Relaxed surfaces of TiHfB4 (P6/mmm)

Miller indices refer to the conventional cell with roughly a = 3.1 Å, c = 6.7 Å. A slab's termination, or an adsorbate's site, needn't be the most stable one. Unless it was free, the lattice is the bulk crystal's, which may come from another functional.

A (10-12) slab (20 B, 5 Hf and 5 Ti atoms), relaxed in r2SCAN:
30
Lattice="3.0836 0 0 0 8.5711 0 0 0 24.155" pbc="T T F"
B 1.542 0.788 7.593
B 0 5.231 7.725
Hf 0 2.633 7.866
Ti 1.542 6.887 7.964
B 0 0.176 8.11
B 1.542 4.588 8.186
B 1.542 3.447 9.649
B 0 7.606 9.58
Hf 1.542 0.962 10.01
Ti 0 5.234 10.025
B 0 2.887 10.34
B 1.542 7.042 10.283
B 1.542 5.933 11.694
B 0 1.788 11.775
Ti 1.542 3.579 12.078
Hf 0 7.865 12.078
B 0 5.37 12.38
B 1.542 1.225 12.461
B 0 4.271 13.815
B 1.542 0.116 13.872
Ti 0 1.924 14.13
Hf 1.542 6.196 14.145
B 1.542 3.71 14.506
B 0 8.123 14.575
B 1.542 2.57 15.969
B 0 6.982 16.045
Ti 1.542 0.271 16.191
Hf 0 4.525 16.289
B 0 1.927 16.43
B 1.542 6.37 16.562

A (11-24) slab (36 B, 9 Hf and 9 Ti atoms), relaxed in r2SCAN:
54
Lattice="5.3409 0 0 0 9.1089 0 0 0 24.1907" pbc="T T F"
B 1.842 1.242 7.612
B 3.499 1.242 7.612
Hf 2.67 3.559 7.575
B 1.838 5.935 7.741
B 3.503 5.935 7.741
Ti 2.67 8.061 7.67
B 0.895 0.12 8.558
B 4.445 0.12 8.558
Hf 0 2.462 8.623
B 0.895 4.804 8.65
B 4.446 4.804 8.65
Ti 0 7.002 8.679
B 1.781 8.206 9.783
B 3.56 8.206 9.783
Hf 2.67 1.433 9.879
B 1.783 3.772 9.855
B 3.558 3.772 9.855
Ti 2.67 5.967 9.894
Hf 0 0.374 10.949
Ti 0 4.925 10.949
B 0.888 7.143 10.899
B 4.453 7.143 10.899
B 0.887 2.718 10.982
B 4.454 2.718 10.982
B 1.777 6.1 12.048
B 3.564 6.1 12.048
B 1.777 1.68 12.143
B 3.564 1.68 12.143
Ti 2.67 3.89 12.095
Hf 2.67 8.444 12.095
Ti 0 2.854 13.242
B 0.887 5.062 13.208
B 4.454 5.062 13.208
Hf 0 7.405 13.242
B 0.888 0.636 13.292
B 4.453 0.636 13.292
Ti 2.67 1.813 14.297
B 1.783 4.007 14.336
B 3.558 4.007 14.336
Hf 2.67 6.347 14.311
B 1.781 8.682 14.407
B 3.56 8.682 14.407
Ti 0 0.777 15.512
B 0.895 2.975 15.541
B 4.446 2.975 15.541
Hf 0 5.317 15.568
B 0.895 7.659 15.633
B 4.445 7.659 15.633
B 1.838 1.844 16.45
B 3.503 1.844 16.45
Ti 2.67 8.827 16.52
Hf 2.67 4.22 16.616
B 1.842 6.538 16.579
B 3.499 6.538 16.579

A (10-13) slab (48 B, 12 Hf and 12 Ti atoms), relaxed in r2SCAN:
72
Lattice="3.0836 0 0 0 20.8921 0 0 0 25.2824" pbc="T T F"
Hf 0 2.314 7.56
B 0 4.742 7.87
B 1.542 15.188 7.965
B 1.542 4.049 8.219
Ti 1.542 6.334 8.445
B 0 14.486 8.371
Ti 0 16.725 8.393
B 0 19.175 8.535
B 1.542 8.795 8.551
B 0 8.103 8.938
B 1.542 18.516 8.909
Hf 1.542 0.11 9.149
Hf 0 10.56 9.17
B 1.542 2.628 9.415
B 0 13.057 9.39
B 0 1.918 9.943
B 1.542 12.362 9.902
Ti 0 4.305 10.129
Ti 1.542 14.703 10.134
B 1.542 17.128 10.139
B 0 6.703 10.16
B 1.542 6.01 10.739
B 0 16.448 10.721
Hf 0 18.949 10.936
Hf 1.542 8.506 10.952
B 0 0.547 11.102
B 1.542 11.006 11.082
B 0 10.32 11.656
B 1.542 20.76 11.662
Ti 1.542 2.247 11.785
Ti 0 12.689 11.786
B 1.542 4.643 11.902
B 0 15.074 11.881
B 1.542 14.383 12.444
B 0 3.948 12.451
Hf 1.542 16.894 12.631
Hf 0 6.458 12.651
B 0 8.969 12.839
B 1.542 19.404 12.831
B 1.542 8.278 13.401
B 0 18.709 13.381
Ti 0 0.213 13.497
Ti 1.542 10.663 13.496
B 0 2.592 13.62
B 1.542 13.032 13.627
B 1.542 1.912 14.18
B 0 12.346 14.2
Hf 1.542 4.403 14.346
Hf 0 14.846 14.33
B 0 17.342 14.543
B 1.542 6.904 14.561
B 0 6.224 15.143
Ti 0 8.649 15.149
B 1.542 16.649 15.122
Ti 1.542 19.047 15.153
B 1.542 0.542 15.339
B 0 10.99 15.381
B 1.542 10.295 15.892
B 0 20.724 15.868
Hf 0 2.349 16.133
Hf 1.542 12.792 16.113
B 1.542 15.249 16.345
B 0 4.836 16.373
B 1.542 4.177 16.747
B 0 14.557 16.732
Ti 0 17.018 16.837
Ti 1.542 6.626 16.889
B 1.542 8.866 16.912
B 0 19.303 17.063
B 0 8.164 17.317
B 1.542 18.61 17.413
Hf 1.542 0.146 17.723

A (0001) slab (8 B, 2 Hf and 2 Ti atoms), relaxed in r2SCAN with the first 6 atoms held:
12
Lattice="3.0836 0 0 -1.5418 2.6705 0 0 0 26.6476" pbc="T T F"
Ti 0 0 10.852
B 1.542 0.89 12.444
B 0 1.78 12.444
Hf 0 0 14.204
B 1.542 0.89 15.963
B 0 1.78 15.963
Hf 0 0 7.55
B 1.542 0.89 9.251
B 0 1.78 9.251
Ti 0 0 17.607
B 1.542 0.89 19.077
B 0 1.78 19.077
